Relaxed surfaces of GaAlSn4Na2 (P21)

Miller indices refer to the conventional cell with roughly a = 6.4 Å, b = 11.1 Å, c = 6.2 Å, beta = 90.1°. A slab's termination, or an adsorbate's site, needn't be the most stable one. Unless it was free, the lattice is the bulk crystal's, which may come from another functional.

A (110) slab (4 Al, 4 Ga, 8 Na and 16 Sn atoms), relaxed in r2SCAN with the first 12 atoms held:
32
Lattice="6.1734 0 0 -0.0193 12.7868 0 0 0 24.5878" pbc="T T F"
Al 3.156 1.369 10.873
Sn 1.088 3.141 11.023
Al 2.959 7.846 11.019
Sn 0.979 9.697 11.1
Na 5.021 5.39 11.165
Na 4.168 10.97 11.675
Na 1.075 12.78 12.913
Na 1.928 5.534 13.352
Sn 4.094 1.316 13.454
Ga 6.073 3.149 13.484
Sn 4.165 7.843 13.488
Ga 0.023 9.643 13.661
Sn 3.98 4.606 7.642
Sn 3.972 10.918 7.622
Na 1.881 2.229 7.889
Na 1.789 8.716 7.977
Ga 5.832 6.343 8.473
Ga 5.731 12.676 8.561
Sn 5.078 2.404 9.24
Sn 4.994 8.755 9.339
Sn 1.978 11.992 9.58
Sn 2.015 5.598 9.674
Sn 5.109 5.389 14.848
Sn 5.058 11.793 14.977
Sn 1.929 2.267 15.192
Sn 1.962 8.593 15.247
Al 2.6 11.125 15.946
Al 2.742 4.692 16.104
Na 4.942 2.327 16.527
Na 4.96 8.785 16.605
Sn 0.877 0.124 16.921
Sn 0.85 6.443 16.892

A (001) slab (4 Al, 4 Ga, 8 Na and 16 Sn atoms), relaxed in r2SCAN:
32
Lattice="6.3346 0 0 0 11.1074 0 0 0 27.0331" pbc="T T F"
Sn 5.685 6.478 8.075
Na 2.493 5.178 8.31
Sn 3.033 1.833 8.36
Ga 1.174 8.184 8.834
Na 6.094 0.436 8.864
Sn 2.888 10.141 9.448
Sn 5.418 3.721 9.47
Al 4.936 8.342 10.142
Al 1.504 2.792 10.496
Na 0.586 5.952 11.448
Sn 0.709 9.706 11.514
Sn 3.552 4.298 11.567
Sn 3.934 7.043 12.369
Na 3.848 10.696 12.421
Sn 0.387 1.35 12.519
Ga 4.517 2.671 13.501
Ga 1.78 8.225 13.533
Sn 5.91 6.904 14.514
Na 2.449 5.142 14.612
Sn 2.363 1.49 14.664
Sn 5.588 4.152 15.519
Sn 2.745 9.851 15.466
Na 5.711 0.399 15.586
Al 4.793 8.346 16.537
Al 1.361 2.788 16.891
Sn 3.409 4.587 17.585
Sn 0.879 9.274 17.563
Ga 5.123 2.63 18.2
Na 0.203 5.99 18.169
Sn 3.264 7.387 18.674
Na 3.804 10.732 18.723
Sn 0.612 0.924 18.958

A (110) slab (8 Al, 8 Ga, 16 Na and 32 Sn atoms), relaxed in r2SCAN with the first 22 atoms held:
64
Lattice="12.3468 0 0 -0.0193 12.7868 0 0 0 25.8253" pbc="T T F"
Na 4.168 10.97 11.235
Na 10.341 10.97 11.235
Na 1.075 12.78 12.473
Na 7.248 12.78 12.473
Na 1.928 5.534 12.913
Na 8.102 5.534 12.913
Sn 4.094 1.316 13.014
Sn 10.268 1.316 13.014
Ga 6.073 3.149 13.044
Ga 12.247 3.149 13.044
Sn 4.165 7.843 13.049
Sn 10.339 7.843 13.049
Ga 0.023 9.643 13.221
Ga 6.197 9.643 13.221
Sn 5.117 5.381 14.301
Sn 11.29 5.381 14.301
Sn 5.008 11.757 14.481
Sn 11.182 11.757 14.481
Sn 1.931 2.381 14.681
Sn 8.104 2.381 14.681
Sn 2.002 8.736 14.813
Sn 8.175 8.736 14.813
Sn 3.881 10.807 7.145
Sn 10.023 4.604 7.186
Sn 3.999 4.637 7.263
Na 1.926 2.28 7.403
Sn 10.215 10.993 7.854
Ga 11.968 6.229 8.098
Ga 5.561 12.703 8.059
Ga 5.787 6.385 8.19
Ga 12.053 0.069 8.263
Sn 5.152 2.43 8.807
Sn 11.273 2.529 8.807
Sn 5.047 8.825 8.922
Sn 11.257 8.635 9.03
Sn 2.062 12.016 9.145
Sn 2.002 5.665 9.241
Sn 7.946 12.081 9.223
Sn 8.16 5.648 9.258
Al 3.197 1.4 10.423
Al 9.361 1.379 10.386
Al 3.053 7.844 10.525
Sn 1.137 3.229 10.613
Sn 7.316 3.201 10.581
Al 9.14 7.849 10.568
Sn 1.05 9.71 10.677
Sn 7.167 9.718 10.689
Na 4.66 4.949 10.858
Na 10.876 5.067 10.875
Al 8.758 11.233 15.587
Al 2.593 11.181 15.678
Al 2.962 4.575 15.812
Al 9.104 4.688 15.802
Na 11.161 8.737 16.147
Sn 0.944 6.451 16.339
Sn 7.091 6.557 16.348
Sn 0.757 0.272 16.402
Sn 6.937 0.289 16.418
Na 10.056 1.042 16.841
Na 3.865 1.076 16.816
Na 6.192 3.615 16.931
Na 4.027 7.189 16.876
Na 6.198 9.915 16.919
Na 0.06 3.562 16.983

A (130) slab (8 Al, 8 Ga, 16 Na and 32 Sn atoms), relaxed in r2SCAN with the first 32 atoms held:
64
Lattice="6.1734 0 0 -0.0579 22.0118 0 0 0 26.3719" pbc="T T F"
Ga 6.092 2.682 10.633
Sn 5.136 5.243 10.607
Na 5.021 8.932 10.701
Ga 0.023 13.864 10.736
Sn 5.008 16.325 10.771
Sn 4.114 1.08 11.524
Sn 4.165 12.219 11.487
Na 4.148 19.489 11.549
Sn 1.088 6.913 11.703
Sn 0.96 18.099 11.688
Na 1.055 21.675 11.716
Sn 1.95 2.835 12.435
Al 3.156 5.304 12.458
Na 1.928 10.151 12.524
Al 2.94 16.456 12.544
Sn 2.002 13.874 12.569
Ga 6.073 8.151 13.83
Sn 5.117 10.712 13.803
Na 5.002 14.401 13.898
Ga 0.004 19.333 13.933
Sn 4.989 21.794 13.967
Na 4.187 2.947 14.746
Sn 4.094 6.549 14.72
Sn 4.146 17.688 14.683
Sn 0.998 1.556 14.884
Na 1.094 5.132 14.913
Sn 1.068 12.382 14.899
Sn 1.931 8.304 15.632
Al 3.137 10.773 15.655
Na 1.909 15.62 15.72
Al 2.921 21.925 15.74
Sn 1.982 19.343 15.765
Ga 6.013 8.281 7.906
Sn 5.368 10.857 7.948
Sn 5.384 21.812 8.033
Na 4.214 2.964 8.082
Sn 4.126 6.404 8.107
Ga 5.872 19.199 8.105
Na 4.148 13.972 8.156
Sn 4.043 17.295 8.169
Sn 1.218 1.768 8.394
Na 1.205 5.165 8.351
Na 1.079 16.148 8.413
Sn 1.134 12.837 8.452
Sn 2.107 19.271 9.208
Al 2.984 21.886 9.224
Sn 2.146 8.321 9.307
Al 2.976 10.975 9.272
Ga 6.079 13.654 17.11
Sn 5.196 16.291 17.108
Ga 6.074 2.755 17.163
Sn 5.221 5.37 17.221
Sn 4.218 11.845 17.949
Sn 4.274 0.867 17.992
Na 4.178 8.518 18.031
Na 4.255 19.489 17.983
Sn 0.958 7.376 18.242
Sn 2.272 2.784 18.324
Al 2.768 5.421 18.253
Na 1.022 10.696 18.288
Sn 0.98 18.243 18.282
Na 1.013 21.653 18.397
Sn 2.236 13.769 18.487
Al 2.887 16.354 18.55

A (010) slab (2 Al, 2 Ga, 4 Na and 8 Sn atoms), relaxed in r2SCAN with the first 6 atoms held:
16
Lattice="6.1734 0 0 -0.0193 6.3346 0 0 0 24.9686" pbc="T T F"
Sn 1.95 5.691 11.025
Sn 4.114 3.715 11.124
Na 1.113 2.59 12.005
Na 4.206 0.618 12.964
Sn 0.998 5.822 13.785
Sn 5.047 3.827 13.888
Na 1.984 5.635 7.527
Sn 5.001 0.345 8.004
Sn 0.74 2.322 8.67
Ga 6.057 4.709 9.561
Al 3.167 1.509 9.728
Ga 0.071 1.664 15.118
Al 3.043 5.02 15.383
Sn 2.429 2.482 16.102
Sn 4.395 0.595 16.87
Na 5.431 3.829 17.256

A (120) slab (6 Al, 6 Ga, 12 Na and 24 Sn atoms), relaxed in r2SCAN with the first 18 atoms held:
48
Lattice="6.1734 0 0 -0.0386 16.8489 0 0 0 27.4151" pbc="T T F"
Ga 0.042 0.63 11.586
Al 3.137 8.747 11.653
Sn 4.146 15.721 12.011
Sn 5.028 3.039 12.087
Na 1.909 13.494 12.637
Sn 0.979 4.607 13.324
Sn 2.021 0.292 13.387
Na 4.168 5.999 13.452
Ga 6.054 11.282 13.54
Al 2.959 2.832 13.852
Na 1.075 8.113 14.03
Sn 5.098 13.802 13.999
Sn 4.075 9.541 14.11
Na 5.021 0.558 14.792
Sn 1.912 11.091 15.338
Sn 1.049 15.234 15.392
Ga 0.023 5.393 15.762
Al 3.118 13.511 15.829
Sn 4.073 10.722 7.526
Ga 5.939 12.552 7.954
Na 1.876 8.689 8.522
Sn 5.299 15.094 8.48
Sn 1.128 0.145 9.115
Na 4.135 1.28 9.099
Sn 2.137 12.349 9.131
Na 1.052 3.357 9.728
Al 2.855 14.964 9.659
Sn 4.021 4.538 9.758
Sn 5.111 9.157 9.8
Ga 5.764 6.555 9.91
Na 4.722 12.385 10.934
Sn 2.02 6.267 11.114
Sn 1.122 10.534 11.205
Sn 4.223 3.558 16.204
Sn 5.088 7.866 16.324
Na 1.63 1.682 16.494
Al 2.623 7.567 17.475
Sn 2.016 4.944 17.579
Sn 0.898 9.62 17.675
Na 4.113 10.786 17.735
Ga 5.958 16.016 17.743
Sn 5.254 1.761 18.303
Sn 4.184 14.022 18.323
Na 0.982 12.868 18.368
Na 4.976 5.446 18.849
Sn 2.188 15.888 18.936
Al 2.869 1.6 19.491
Sn 0.969 3.448 19.885
